Relaxed point defects in SrGe2O5 (Cmce)

Each is one defect in a periodic cell, named by the atoms that it adds and removes. Nearby atoms may have rearranged, and its site needn't be the most stable one. Unless it was free, the lattice is the bulk crystal's, which may come from another functional.

O in place of one Ge atom (Ge23O61Sr12, charge -6), loosely relaxed in r2SCAN:
96
Lattice="-8.1941 -4.8626 0 8.1941 -4.8626 0 0 0 13.7671" pbc="T T T"
Sr -0.019 -8.167 0.961
O -1.634 -5.89 1.05
O 1.577 -5.965 1.075
Sr -2.699 -3.251 1.115
Sr 2.689 -3.265 1.102
O 1.247 -0.765 1.148
O -4.195 -5.938 1.22
O 4.135 -5.88 1.171
O -0.004 -3.054 1.236
O -1.309 -0.836 1.193
Ge -0.008 -4.957 1.253
O -5.309 -3.274 1.28
O 5.311 -3.265 1.28
Ge -5.489 -4.919 1.878
Ge 5.448 -4.912 1.879
Ge -2.758 -6.565 2.392
Ge 2.771 -6.572 2.384
Ge 0.008 -1.66 2.439
O 0.014 -4.985 3.097
O -2.784 -4.846 3.129
O 2.81 -4.85 3.123
O -1.33 -7.337 3.263
O 1.483 -2.361 3.314
O 0.017 -0.015 3.265
O 1.437 -7.322 3.399
O 4.138 -7.233 3.468
O -1.336 -2.386 3.477
O -4.021 -7.22 3.588
O -5.465 -4.831 3.623
O 5.5 -4.84 3.621
Ge 0.001 -6.469 4.174
Ge -5.489 -6.463 4.465
Ge -2.691 -1.605 4.471
Ge -2.787 -4.82 4.874
Ge 2.739 -4.812 4.866
Ge -0.025 -9.69 5.013
O -1.337 -5.706 5.427
O -0.011 -7.986 5.511
O 1.275 -5.653 5.451
O 4.125 -5.645 5.627
O -2.694 -3.178 5.576
O 2.655 -3.173 5.567
O 6.769 -5.701 5.704
O -4.187 -5.603 5.669
O 1.353 -0.91 5.657
Sr 2.837 -7.971 5.773
Sr -2.896 -7.982 5.863
Sr -0.031 -3.478 5.936
O -1.876 -8.568 7.817
O 1.903 -8.566 7.781
O -0.011 -2.42 7.936
Sr 0.006 -7.019 8.069
O -3.266 -6.433 8.215
O 3.274 -6.428 8.221
O -3.737 -3.657 8.228
O 3.769 -3.68 8.212
Sr -2.098 -1.271 8.237
Sr 2.082 -1.267 8.216
O -1.167 -4.662 8.271
O 1.174 -4.647 8.269
Ge -2.759 -4.924 8.922
Ge 2.761 -4.92 8.921
Ge -2.888 -7.995 9.221
Ge 2.9 -7.996 9.203
O 0.009 -0.131 9.249
Ge -0.002 -3.559 9.377
O -5.392 -4.796 10.105
O 5.403 -4.791 10.127
O -1.386 -7.31 10.186
O 1.388 -7.309 10.159
O -1.407 -2.575 10.246
O 1.407 -2.574 10.237
O 3.972 -7.363 10.612
O -3.984 -7.346 10.592
O -2.773 -4.887 10.682
O 2.784 -4.882 10.68
O 0.005 -4.825 10.703
O 0.014 -0.04 10.691
Ge 0.011 -7.992 11.182
Ge -2.713 -3.179 11.38
Ge 2.713 -3.172 11.373
Ge -5.409 -4.747 11.85
Ge 5.419 -4.754 11.871
O -0.007 -6.665 12.509
O -5.493 -6.416 12.471
O 5.476 -6.425 12.484
Ge 0 -4.782 12.487
O -1.37 -8.777 12.58
O 1.396 -8.739 12.556
Sr -2.748 -6.476 12.574
Sr 2.745 -6.468 12.583
Sr 0.003 -1.561 12.581
O -4.023 -3.995 12.71
O 4.04 -3.964 12.703
O -1.505 -3.725 12.717
O 1.518 -3.739 12.716

O in place of one Ge atom (Ge23O61Sr12, charge -3, atomic moments summing to 0.9 μB), loosely relaxed in r2SCAN:
96
Lattice="-8.1941 -4.8626 0 8.1941 -4.8626 0 0 0 13.7671" pbc="T T T"
Sr -0.006 -8.131 1.076
O -1.464 -5.701 1.115
O 4.017 -5.735 1.134
Sr -2.74 -3.275 1.094
Sr 2.726 -3.28 1.086
O 1.255 -0.822 1.125
O -4.105 -5.838 1.201
O 1.374 -5.811 1.19
O -1.351 -0.947 1.199
O -2.754 -8.083 1.253
O 2.741 -8.082 1.253
O -0.007 -3.215 1.259
Ge -5.495 -4.905 1.856
Ge -0.03 -4.906 1.855
Ge 5.439 -4.904 1.859
Ge -2.717 -6.544 2.421
Ge 2.756 -6.546 2.423
Ge 0.022 -1.669 2.438
O -1.226 -7.268 3.234
O -8.159 -4.88 3.246
O -2.697 -4.875 3.205
O 2.769 -4.878 3.209
O 1.517 -2.39 3.242
O -3.969 -2.393 3.299
O -3.991 -7.264 3.536
O 1.461 -7.293 3.485
O -1.262 -2.417 3.51
O -5.425 -4.863 3.596
O 0.042 -4.887 3.597
O 5.507 -4.863 3.597
Ge 0.023 -6.557 4.408
Ge -2.691 -1.655 4.43
Ge 2.742 -1.655 4.427
Ge -2.755 -4.897 4.96
Ge 2.709 -4.897 4.963
Ge -0.019 -0.035 5.005
O -0.01 -8.076 5.567
O -1.381 -5.861 5.581
O 4.13 -5.769 5.615
O -2.706 -3.218 5.56
O 2.685 -3.218 5.557
O 1.371 -0.975 5.607
O 1.307 -5.77 5.659
O -4.198 -5.679 5.679
O 6.74 -5.716 5.679
Sr -0.02 -3.39 5.905
Sr -5.372 -3.213 5.87
Sr 5.353 -3.226 5.907
O -1.708 -8.631 7.929
O -6.443 -3.835 7.885
O -0.036 -2.087 7.904
Sr 0.023 -6.882 8.086
Sr 5.858 -6.2 8.13
O -1.225 -4.362 8.062
O 1.27 -4.25 8.087
O 3.958 -3.822 8.141
Sr 2.305 -1.386 8.128
O -3.073 -6.463 8.195
O 2.982 -6.472 8.186
O -3.892 -3.728 8.173
Ge -2.723 -4.868 8.812
Ge 2.728 -4.87 8.825
Ge -2.807 -8.022 9.248
Ge 2.799 -8.043 9.234
Ge -0.014 -3.333 9.196
O 0.003 -9.675 9.36
O -0.009 -4.886 10.213
O -5.459 -4.82 10.155
O 5.435 -4.806 10.167
O -1.4 -2.513 10.236
O -1.408 -7.299 10.335
O 1.36 -7.313 10.271
O 1.323 -2.504 10.306
O -4.053 -7.31 10.478
O 3.982 -7.32 10.526
O -2.744 -4.855 10.581
O 2.716 -4.854 10.591
O 8.162 -4.874 10.683
Ge 0 -7.956 11.298
Ge -2.732 -3.17 11.308
Ge 2.705 -3.168 11.321
Ge -5.448 -4.781 11.892
Ge -0.002 -4.778 11.926
Ge 5.445 -4.779 11.903
O -0.002 -6.476 12.519
O -2.69 -1.615 12.496
O 2.667 -1.612 12.501
O -1.335 -8.786 12.616
O 1.342 -8.747 12.576
Sr -2.756 -6.448 12.554
Sr 2.746 -6.448 12.574
O 4.024 -3.957 12.637
O -1.401 -3.883 12.604
O 1.405 -3.919 12.639
Sr -0.01 -1.614 12.643
O -4.021 -3.998 12.658

Sr in place of one O atom (Ge24O59Sr13, charge +2), loosely relaxed in r2SCAN:
96
Lattice="-8.1941 -4.8626 0 8.1941 -4.8626 0 0 0 13.7671" pbc="T T T"
O -1.419 -5.63 1.148
O 4.075 -5.663 1.173
Sr -2.691 -3.231 1.233
Sr 0.079 -8.126 1.268
O -2.635 -8.05 1.254
O 2.769 -8.038 1.303
O -4.042 -5.828 1.254
O 1.417 -5.812 1.255
O -6.818 -5.674 1.278
Sr 2.828 -3.273 1.323
O -1.285 -0.931 1.275
O 0.064 -3.168 1.361
Ge 0.026 -4.88 1.883
Ge 5.51 -4.858 1.896
Ge -5.374 -4.846 1.925
Ge -2.66 -6.5 2.457
Ge 2.798 -6.498 2.472
Ge 0.076 -1.644 2.566
O -1.19 -7.234 3.273
O -8.119 -4.841 3.303
O -2.667 -4.842 3.262
O 2.816 -4.843 3.273
O -3.942 -2.375 3.328
O 1.507 -2.399 3.423
O -3.954 -7.255 3.531
O 1.507 -7.259 3.526
O 0.079 -4.835 3.623
O 5.548 -4.828 3.639
O -1.237 -2.395 3.577
O -5.375 -4.842 3.664
Ge 0.065 -6.501 4.403
Ge -2.676 -1.623 4.439
Ge -5.374 -6.5 4.473
Ge -2.699 -4.864 5.015
Ge 2.779 -4.843 5.022
Ge -8.157 -4.849 5.051
O 0.031 -8.015 5.567
O -1.314 -5.822 5.6
O 4.152 -5.808 5.638
Sr -5.398 -3.235 5.647
O -2.703 -3.174 5.595
O 2.792 -3.17 5.63
O -4.121 -5.694 5.727
O 1.346 -5.679 5.676
O 6.795 -5.672 5.732
Sr 0.047 -3.216 5.685
O 1.423 -0.922 5.681
Sr -2.685 -8.089 5.758
Sr 0.1 -6.313 7.695
Sr -2.692 -1.629 7.746
O 1.549 -8.603 7.75
O -1.281 -4.207 7.846
Sr -5.492 -6.342 7.884
O 4.342 -4.066 7.933
O -1.347 -8.313 7.988
O 1.55 -4.1 8.144
O -4.063 -3.887 8.196
O -0.025 -1.911 8.278
O -2.9 -6.35 8.358
O 2.984 -6.412 8.39
Ge 0.118 -9.088 8.783
Ge -2.649 -4.683 9.022
Ge 3.019 -4.71 9.022
Ge 0.049 -3.548 8.975
Ge 2.7 -8.061 9.167
Ge -2.764 -7.979 9.181
O 0.849 -7.499 9.869
O -5.912 -4.926 9.942
O -2.133 -2.949 9.88
O 3.557 -2.883 9.912
O -0.405 -5.025 10.017
O 5.392 -4.884 10.047
Sr -0.667 -1.247 10.531
O -1.819 -7.495 10.728
O -3.226 -5.007 10.74
O 2.536 -4.994 10.748
O 0.842 -3.003 10.697
O -4.736 -2.879 10.828
Ge -0.088 -7.831 11.396
Ge -2.95 -3.283 11.497
Ge 2.641 -3.228 11.471
Ge -5.346 -4.655 11.628
Ge 0.115 -4.603 11.703
Ge 5.411 -4.672 11.823
O 1.321 -8.72 12.335
O -5.534 -6.39 12.289
O 5.405 -6.422 12.322
O 0.027 -6.327 12.41
O 7.097 -4.314 12.409
O -1.327 -3.741 12.426
O 4.139 -3.714 12.566
Sr -2.756 -6.301 12.835
O 1.481 -3.978 12.814
Sr 2.7 -6.429 12.871
O -4.042 -4.023 12.851
Sr 0.234 -1.681 13.218

Sr in place of one O atom (Ge24O59Sr13, charge +4), loosely relaxed in r2SCAN:
96
Lattice="-8.1941 -4.8626 0 8.1941 -4.8626 0 0 0 13.7671" pbc="T T T"
Sr -0.046 -8.138 0.666
O 4.28 -5.64 1.018
Sr -2.551 -3.307 0.95
Sr 2.774 -3.162 0.957
O -3.936 -5.845 1.124
O -1.358 -5.665 1.234
O -1.171 -0.868 1.153
O 1.359 -0.818 1.195
O 2.815 -8.051 1.291
O -2.561 -8.029 1.305
O 0.117 -3.251 1.335
O 1.319 -6.1 1.525
Ge -5.314 -4.943 1.739
Ge 5.679 -4.833 1.899
Ge 0.027 -4.885 2.045
Ge 3.089 -6.278 2.139
Ge -2.649 -6.512 2.437
Ge 0.018 -1.671 2.452
O 2.713 -4.756 3.078
O -2.668 -4.86 3.266
O -1.501 -2.362 3.338
Sr 1.369 -7.979 3.443
O -1.085 -7.166 3.358
O 8.114 -4.901 3.364
O 1.367 -2.381 3.441
O -3.955 -7.223 3.549
O 3.821 -7.166 3.523
O -5.38 -4.902 3.517
O 5.403 -4.862 3.616
O 0.02 -4.758 3.806
Ge 5.382 -6.513 4.446
Ge 2.715 -1.671 4.431
Ge -0.359 -6.279 4.746
Ge 2.705 -4.885 4.839
Ge -2.947 -4.834 4.983
Ge 8.045 -4.941 5.143
O 1.414 -6.102 5.357
O 2.613 -3.25 5.548
O -0.087 -8.049 5.593
O 4.091 -5.662 5.648
O -2.901 -3.167 5.577
O -4.291 -5.73 5.731
O 1.373 -0.814 5.686
O -1.525 -0.983 5.759
O -1.552 -5.643 5.865
Sr 5.283 -3.305 5.934
Sr -0.045 -3.163 5.924
Sr -5.416 -3.278 6.218
O 1.27 -4.051 8.042
O 1.391 -8.84 8.122
O -4.139 -3.987 8.134
O -1.336 -3.974 8.089
O 4.107 -3.956 8.078
O 6.758 -4.012 8.057
O 0.016 -1.694 8.143
O 2.734 -6.555 8.166
O -2.754 -6.549 8.164
Sr -0.032 -6.501 8.243
Sr 5.458 -6.477 8.151
Sr 2.714 -1.618 8.158
Ge 2.71 -4.858 8.739
Ge -2.723 -4.872 8.781
Ge 8.167 -4.877 8.754
Ge -2.754 -8.084 9.33
Ge -0.013 -3.236 9.335
Ge 2.734 -8.09 9.382
O 5.457 -4.875 10.126
O -5.464 -4.884 10.157
O -0.005 -4.874 10.167
O -1.356 -7.332 10.286
O 1.366 -7.304 10.325
O -1.369 -2.455 10.31
O 1.366 -2.499 10.325
O 4.101 -2.455 10.34
O -4.105 -2.468 10.365
O -2.723 -4.874 10.524
O 2.738 -4.874 10.483
O 0.004 -0.021 10.494
Ge -0.001 -8.089 11.27
Ge -2.708 -3.221 11.321
Ge 2.745 -3.236 11.315
Ge -5.435 -4.876 11.897
Ge 0.022 -4.858 11.911
Ge 5.456 -4.872 11.87
Sr 2.763 -6.5 12.406
O -1.323 -8.85 12.517
O 1.342 -8.839 12.53
O -0.002 -6.554 12.485
Sr -2.726 -6.476 12.499
O -2.707 -1.686 12.488
O 2.716 -1.693 12.507
Sr 0.019 -1.617 12.493
O 1.462 -4.051 12.607
O -4.025 -4.012 12.594
O -1.375 -3.955 12.572
O 4.068 -3.974 12.561

Sr in place of one O atom (Ge24O59Sr13, charge -2), loosely relaxed in r2SCAN:
96
Lattice="-8.1941 -4.8626 0 8.1941 -4.8626 0 0 0 13.7671" pbc="T T T"
Sr -0.014 -8.077 0.893
O 1.384 -5.765 1.149
O -1.46 -5.672 1.097
O -2.763 -8.04 1.242
O -4.121 -5.775 1.2
O 4.05 -5.691 1.174
Sr 2.737 -3.254 1.222
Sr -2.738 -3.234 1.199
O 2.774 -8.034 1.254
O 0.007 -3.168 1.364
O -1.306 -0.863 1.429
O 1.232 -0.75 1.406
Ge -0.023 -4.879 1.839
Ge -5.458 -4.822 1.936
Ge 5.436 -4.827 1.936
Ge -2.738 -6.514 2.397
Ge 2.751 -6.511 2.41
Ge 0.004 -1.574 2.752
O -1.295 -7.282 3.23
O -2.723 -4.871 3.21
O 2.736 -4.868 3.221
O -4.026 -2.408 3.325
O -4.061 -7.28 3.425
O 1.433 -7.291 3.4
O 1.449 -2.477 3.413
O -1.355 -2.503 3.528
O 0.013 -4.902 3.572
O -5.413 -4.876 3.668
O 5.434 -4.867 3.67
O 0.005 -0.084 3.736
Ge 0.006 -6.575 4.331
Ge -2.743 -1.698 4.463
Ge 2.755 -1.703 4.469
Ge -2.777 -4.916 4.967
Ge 2.736 -4.917 4.978
O -0.018 -7.931 5.551
O 4.079 -5.869 5.624
O -1.358 -5.785 5.572
O 1.291 -5.717 5.618
Sr -5.449 -3.255 5.642
O -2.829 -3.275 5.605
O 2.841 -3.277 5.608
Ge -0.009 -0.101 5.561
O -4.145 -5.8 5.659
Sr 5.439 -3.25 5.659
O 1.508 -1.16 5.728
Sr -0.028 -3.36 5.763
O -1.573 -1.078 5.753
Sr -0.014 -6.465 7.654
O -1.743 -8.648 7.798
O 1.723 -8.639 7.771
Ge -0.005 -9.542 7.964
O -0.03 -2.111 7.978
Sr -2.621 -1.695 7.959
Sr 2.575 -1.749 7.967
O -3.204 -6.548 8.056
O 3.167 -6.547 8.085
O -1.302 -4.358 8.137
O 1.282 -4.333 8.158
O -3.923 -3.974 8.299
O 3.918 -4.016 8.294
Ge -2.686 -5.116 8.966
Ge 2.649 -5.115 8.988
Ge -0.03 -3.421 9.21
Ge -5.374 -3.199 9.164
Ge 5.329 -3.185 9.17
O -1.507 -6.83 9.782
O 1.446 -6.841 9.785
O -5.781 -4.745 10.19
O 5.736 -4.703 10.237
O -1.473 -2.514 10.206
O 1.38 -2.534 10.243
O -0.025 -4.802 10.364
O -3.998 -7.312 10.498
O 3.879 -7.385 10.572
Sr -0.022 -0.571 10.616
Ge -0.031 -7.489 10.742
O -2.839 -4.852 10.715
O 2.826 -4.853 10.734
Ge -2.781 -3.139 11.372
Ge 2.738 -3.128 11.371
Ge -5.395 -4.729 11.938
Ge 5.383 -4.76 11.987
Ge -0.013 -4.628 12.076
O -0.049 -6.373 12.429
O 5.364 -6.477 12.503
O -5.513 -6.446 12.483
O 1.396 -8.879 12.687
Sr 2.71 -6.471 12.701
Sr -2.786 -6.441 12.687
O 6.857 -4.207 12.74
O -3.971 -3.984 12.724
O 4.015 -3.862 12.703
O 1.418 -3.789 12.714
O -1.399 -3.703 12.682
Sr 0.01 -1.598 13.3

Sr in place of one O atom (Ge24O59Sr13, charge -4), loosely relaxed in r2SCAN:
96
Lattice="-8.1941 -4.8626 0 8.1941 -4.8626 0 0 0 13.7671" pbc="T T T"
Sr 0.061 -8.096 0.693
O -1.471 -5.702 1.073
Sr -2.788 -3.304 1.109
O -2.705 -8.097 1.224
O -4.13 -5.814 1.214
O 1.389 -5.832 1.195
O 4.044 -5.685 1.188
Sr 2.688 -3.267 1.344
O -5.39 -3.224 1.306
O 1.213 -0.773 1.392
O -0.013 -3.235 1.45
O -1.335 -0.978 1.477
Ge -0.04 -4.957 1.857
Ge -5.468 -4.875 1.96
Ge 5.455 -4.862 1.953
Ge -2.703 -6.559 2.366
Ge 2.77 -6.553 2.439
Ge 0.001 -1.598 2.771
O -1.223 -7.288 3.172
O -2.685 -4.897 3.174
O 2.761 -4.906 3.26
O -3.953 -2.414 3.3
O -4.014 -7.297 3.452
O 1.521 -7.311 3.523
O 1.465 -2.471 3.46
O 0.053 -4.942 3.591
O -5.377 -4.902 3.691
O 5.458 -4.871 3.689
O -1.294 -2.518 3.65
O 0.036 -0.113 3.767
Ge 0.024 -6.608 4.353
Ge -2.727 -1.7 4.49
Ge 2.788 -1.715 4.503
Ge -2.757 -4.92 4.927
Ge 2.716 -4.952 5.014
O -0.079 -7.945 5.562
O 4.063 -5.905 5.635
O -1.361 -5.798 5.559
O -2.829 -3.292 5.596
O 2.859 -3.304 5.628
Ge 0.006 -0.109 5.593
O -4.097 -5.813 5.67
O 1.266 -5.721 5.671
Sr -5.424 -3.29 5.713
Sr 5.452 -3.275 5.735
Sr -0.032 -3.365 5.773
O 1.571 -1.141 5.774
O -1.608 -1.023 5.802
Sr -0.114 -6.454 7.749
O -1.637 -8.596 7.835
O 1.571 -8.343 7.756
O -0.036 -2.163 7.925
Ge 0.068 -9.494 7.975
O -1.375 -4.319 8.043
Sr 2.599 -1.812 8.032
O -3.117 -6.563 8.075
O 3.222 -6.464 8.121
Sr 5.617 -6.384 8.082
O 1.302 -4.352 8.12
O -4.109 -3.973 8.121
O 4.001 -4.006 8.299
Ge -2.827 -4.994 8.815
Ge 2.673 -5.047 9.029
Ge 2.767 -7.949 9.158
Ge -0.055 -3.45 9.16
Ge 5.391 -3.21 9.291
O 1.476 -6.761 9.861
O -1.5 -6.976 9.988
O -5.79 -4.637 10.115
O 1.385 -2.624 10.128
O -0.084 -4.88 10.234
O 5.868 -4.785 10.191
O -1.448 -2.585 10.18
O -4.108 -7.23 10.439
O 3.949 -7.34 10.516
O -2.881 -4.83 10.553
Sr 0.036 -0.732 10.596
O 2.888 -4.723 10.749
Ge 0.056 -7.654 10.795
Ge -2.776 -3.179 11.359
Ge 2.658 -3.004 11.424
Ge -5.53 -4.493 11.89
Ge -0.129 -4.812 11.954
Ge 5.642 -4.706 12.108
O 2.037 -1.252 12.253
O -0.285 -6.523 12.364
Sr -2.898 -6.445 12.544
O -2.668 -1.745 12.531
O 1.655 -8.147 12.601
O -1.503 -3.933 12.631
Sr 2.94 -6.109 12.68
O 7.392 -4.601 12.666
O -3.967 -4.121 12.657
O 1.227 -3.966 12.664
O 3.524 -3.198 12.96
Sr -0.105 -1.893 13.299

Sr in place of one O atom (Ge24O59Sr13, charge +3, atomic moments summing to 0.8 μB), loosely relaxed in r2SCAN:
96
Lattice="-8.1941 -4.8626 0 8.1941 -4.8626 0 0 0 13.7671" pbc="T T T"
O -4.036 -5.818 1.248
O -1.409 -5.662 1.16
O 4.075 -5.679 1.181
O -2.64 -8.056 1.258
Sr 0.066 -8.131 1.316
O 2.759 -8.042 1.303
O 1.421 -5.804 1.25
Sr 2.824 -3.28 1.349
Sr -2.696 -3.234 1.258
O -1.284 -0.932 1.275
O 1.38 -0.829 1.292
O 0.062 -3.18 1.364
Ge 0.025 -4.888 1.888
Ge 5.508 -4.865 1.896
Ge -5.374 -4.85 1.923
Ge -2.665 -6.51 2.458
Ge 2.787 -6.503 2.471
Ge 0.066 -1.653 2.567
O -1.227 -7.253 3.328
O -8.127 -4.854 3.313
O -2.673 -4.855 3.265
O 2.8 -4.857 3.285
O -3.974 -2.391 3.354
O 1.48 -2.415 3.447
O -3.978 -7.272 3.509
O 1.477 -7.269 3.513
O -1.264 -2.414 3.549
O 0.067 -4.853 3.629
O 5.536 -4.845 3.638
O -5.383 -4.859 3.662
Ge 0.057 -6.511 4.423
Ge -2.681 -1.639 4.436
Ge -5.378 -6.516 4.468
Ge -2.688 -4.872 5.015
Ge 2.776 -4.859 5.033
Ge -8.146 -4.865 5.059
O 0.021 -8.033 5.594
O -1.304 -5.813 5.63
Sr -5.388 -3.237 5.574
O -2.706 -3.184 5.596
Sr 0.056 -3.236 5.626
O 2.804 -3.181 5.632
Sr -2.671 -8.117 5.69
O 4.16 -5.806 5.65
O -4.102 -5.722 5.716
O 1.346 -5.699 5.695
O 1.437 -0.93 5.695
O -1.387 -0.841 5.72
O 1.625 -8.643 7.702
Sr 0.059 -6.327 7.729
Sr -2.694 -1.602 7.727
Sr -5.354 -6.377 7.83
O -1.218 -4.066 7.84
O 4.351 -4.034 7.943
O -1.302 -8.561 8.076
O 1.563 -3.987 8.133
O -3.99 -3.906 8.194
O -2.69 -6.37 8.349
O -0.001 -1.693 8.327
O 2.931 -6.397 8.381
Ge 0.262 -9.235 8.687
Ge -2.553 -4.672 9.034
Ge 3.005 -4.682 9.01
Ge 0.083 -3.431 8.986
Ge 2.772 -8.077 9.121
Ge -2.742 -8.004 9.219
O 0.731 -7.681 9.832
O -5.931 -4.929 9.892
O -2.106 -2.907 9.892
O 3.583 -2.844 9.916
O -0.384 -4.98 9.976
O 5.35 -4.877 10.096
Sr -0.733 -1.181 10.614
O -3.212 -4.991 10.712
O 2.495 -4.952 10.722
O 0.811 -2.92 10.674
O -1.839 -7.491 10.757
O -4.762 -2.877 10.799
Ge -0.13 -7.82 11.429
Ge -2.959 -3.277 11.495
Ge 2.631 -3.194 11.458
Ge -5.382 -4.636 11.607
Ge 0.097 -4.58 11.682
Ge 5.362 -4.66 11.877
O 1.285 -8.727 12.318
O -5.55 -6.36 12.262
O 5.374 -6.419 12.334
O 0.038 -6.301 12.382
O 7.054 -4.292 12.449
O -1.344 -3.734 12.417
O 4.086 -3.696 12.591
O -4.073 -4.011 12.821
O 1.453 -3.943 12.776
Sr 2.681 -6.423 12.884
Sr -2.782 -6.281 12.851
Sr 0.237 -1.684 13.244

Sr in place of one O atom (Ge24O59Sr13, charge +1, atomic moments summing to 0.8 μB), loosely relaxed in r2SCAN:
96
Lattice="-8.1941 -4.8626 0 8.1941 -4.8626 0 0 0 13.7671" pbc="T T T"
Sr 0.066 -8.145 1.108
O -1.429 -5.622 1.127
O 4.076 -5.671 1.162
Sr -2.702 -3.255 1.209
O 1.35 -0.81 1.236
O -2.661 -8.057 1.271
O 2.778 -8.048 1.314
O -4.06 -5.855 1.274
O 1.411 -5.843 1.259
Sr 2.824 -3.284 1.254
O -1.309 -0.994 1.323
O 0.055 -3.185 1.378
Ge -5.405 -4.863 1.916
Ge 0.023 -4.903 1.884
Ge 5.506 -4.87 1.902
Ge -2.642 -6.507 2.458
Ge 2.819 -6.506 2.464
Ge 0.095 -1.648 2.568
O -1.109 -7.211 3.189
O 2.857 -4.832 3.245
O -8.079 -4.828 3.281
O -2.627 -4.836 3.251
O -3.879 -2.355 3.297
O 1.582 -2.381 3.355
O -3.879 -7.235 3.604
O 1.581 -7.238 3.587
O 0.117 -4.828 3.623
O 5.588 -4.815 3.646
O -5.342 -4.835 3.656
O -1.157 -2.37 3.669
Ge 0.086 -6.501 4.388
Ge -5.355 -6.491 4.47
Ge -2.651 -1.609 4.451
Ge 0.03 -9.704 5.03
Ge -2.697 -4.857 5.006
Ge 2.785 -4.832 4.994
O 0.025 -8.008 5.554
O -1.321 -5.839 5.572
O 4.152 -5.803 5.62
O -2.694 -3.167 5.597
O 2.79 -3.162 5.62
O -4.132 -5.652 5.74
O 1.35 -5.642 5.671
Sr -5.372 -3.225 5.659
O 1.407 -0.938 5.652
Sr -2.691 -8.073 5.813
O 6.785 -5.62 5.761
Sr 0.057 -3.212 5.754
O 1.583 -8.587 7.709
Sr 0.144 -6.276 7.672
O -1.323 -4.249 7.837
Sr -2.698 -1.611 7.778
Sr -5.567 -6.308 7.898
O 4.305 -4.049 7.923
O -1.363 -8.194 8.045
O 1.477 -4.103 8.157
O -4.061 -3.844 8.211
O 3.019 -6.38 8.35
O -0.051 -1.943 8.258
O -3.027 -6.35 8.388
Ge 0.13 -9.001 8.767
Ge -2.682 -4.699 9.023
Ge 2.962 -4.697 9.015
Ge -0.043 -3.555 9.014
Ge -2.841 -7.982 9.2
Ge 2.699 -8.01 9.175
O 0.967 -7.399 9.79
O -2.05 -2.964 9.88
O 3.449 -2.928 9.89
O -0.458 -5.079 10.009
O -5.919 -4.896 9.966
O 5.368 -4.94 10.012
Sr -0.606 -1.16 10.501
O -3.238 -4.986 10.749
O 2.436 -5.016 10.733
O 0.77 -3.027 10.722
O -4.682 -2.852 10.82
O -2.101 -7.623 10.855
Ge 0.009 -7.961 11.36
Ge 2.599 -3.262 11.486
Ge -2.907 -3.25 11.5
Ge -5.3 -4.663 11.644
Ge 0.108 -4.673 11.69
Ge 5.476 -4.556 11.784
O -5.542 -6.413 12.281
O 5.494 -6.403 12.28
O 1.438 -8.712 12.428
O 0.034 -6.401 12.361
O -1.332 -3.826 12.446
O 7.051 -4.307 12.638
O 4.069 -3.803 12.565
Sr 2.756 -6.409 12.839
Sr -2.747 -6.303 12.839
O 1.445 -4.006 12.828
O -4.001 -4.015 12.86
Sr 0.131 -1.737 13.208

Sr in place of one O atom (Ge24O59Sr13, charge -1, atomic moments summing to 0.7 μB), loosely relaxed in r2SCAN:
96
Lattice="-8.1941 -4.8626 0 8.1941 -4.8626 0 0 0 13.7671" pbc="T T T"
Sr -0.013 -8.119 0.943
O -1.462 -5.669 1.096
O -2.745 -8.057 1.25
O -4.108 -5.796 1.213
O 1.378 -5.801 1.177
O 4.038 -5.684 1.169
Sr 2.753 -3.269 1.222
Sr -2.744 -3.246 1.184
O 2.77 -8.047 1.269
O 0.014 -3.182 1.355
O -1.325 -0.93 1.399
O 1.255 -0.792 1.36
Ge -0.023 -4.895 1.85
Ge 5.446 -4.852 1.929
Ge -5.456 -4.844 1.931
Ge -2.717 -6.524 2.408
Ge 2.759 -6.522 2.425
Ge 0.017 -1.636 2.679
O -1.25 -7.276 3.217
O -2.703 -4.876 3.219
O 2.754 -4.873 3.234
O -3.998 -2.417 3.316
O 1.475 -2.478 3.402
O -4.009 -7.286 3.48
O 1.48 -7.285 3.481
O 0.033 -4.894 3.587
O -1.311 -2.504 3.574
O 0.021 -0.077 3.585
O -5.4 -4.881 3.665
O 5.457 -4.871 3.666
Ge 0.016 -6.563 4.348
Ge -2.737 -1.699 4.45
Ge 2.775 -1.704 4.459
Ge -2.769 -4.918 4.973
Ge 2.726 -4.921 4.987
Ge -0.009 -0.094 5.368
O -0.024 -7.961 5.548
O 4.077 -5.873 5.629
O -1.356 -5.802 5.588
O -2.808 -3.269 5.619
O 2.823 -3.274 5.625
O -4.154 -5.774 5.684
O 1.278 -5.704 5.661
Sr -5.44 -3.274 5.682
Sr 5.426 -3.275 5.726
O 1.494 -1.127 5.696
O -1.568 -1.021 5.738
Sr -0.015 -3.347 5.753
Ge 0.003 -9.617 7.726
Sr -0.013 -6.45 7.717
O -1.605 -8.662 7.917
O 1.618 -8.657 7.855
Sr -2.696 -1.724 7.936
O -3.095 -6.56 8.025
Sr 2.653 -1.724 7.983
O 3.061 -6.553 8.072
O -1.314 -4.269 8.131
O -0.031 -1.966 8.075
O 1.312 -4.206 8.174
O 4.045 -4.077 8.217
O -4.031 -4.023 8.262
Ge -2.71 -5.072 8.931
Ge 2.695 -5.049 8.938
Ge -2.838 -8.032 9.222
Ge 2.766 -8.047 9.224
Ge -0.043 -3.367 9.262
O 1.41 -6.863 9.86
O -1.532 -6.831 9.882
O -5.819 -4.739 10.219
O -1.504 -2.486 10.209
O -0.049 -4.799 10.341
O 5.714 -4.688 10.273
O 1.301 -2.504 10.347
O -4.12 -7.267 10.358
O 3.9 -7.343 10.518
Sr -0.071 -0.544 10.516
O -2.869 -4.828 10.673
O 2.818 -4.827 10.686
Ge -0.05 -7.502 10.818
Ge -2.802 -3.136 11.372
Ge 2.729 -3.127 11.376
Ge -5.429 -4.753 11.965
Ge 5.396 -4.784 12.027
Ge -0.011 -4.633 12.057
O -0.063 -6.378 12.43
O 5.305 -6.5 12.52
O 2.702 -1.604 12.503
O 1.38 -8.878 12.709
Sr 2.675 -6.477 12.694
Sr -2.775 -6.411 12.682
O -3.985 -3.994 12.697
O 1.444 -3.855 12.719
O 4.046 -3.81 12.658
O -1.406 -3.715 12.659
O 6.891 -4.271 12.754
Sr 0.034 -1.61 13.24
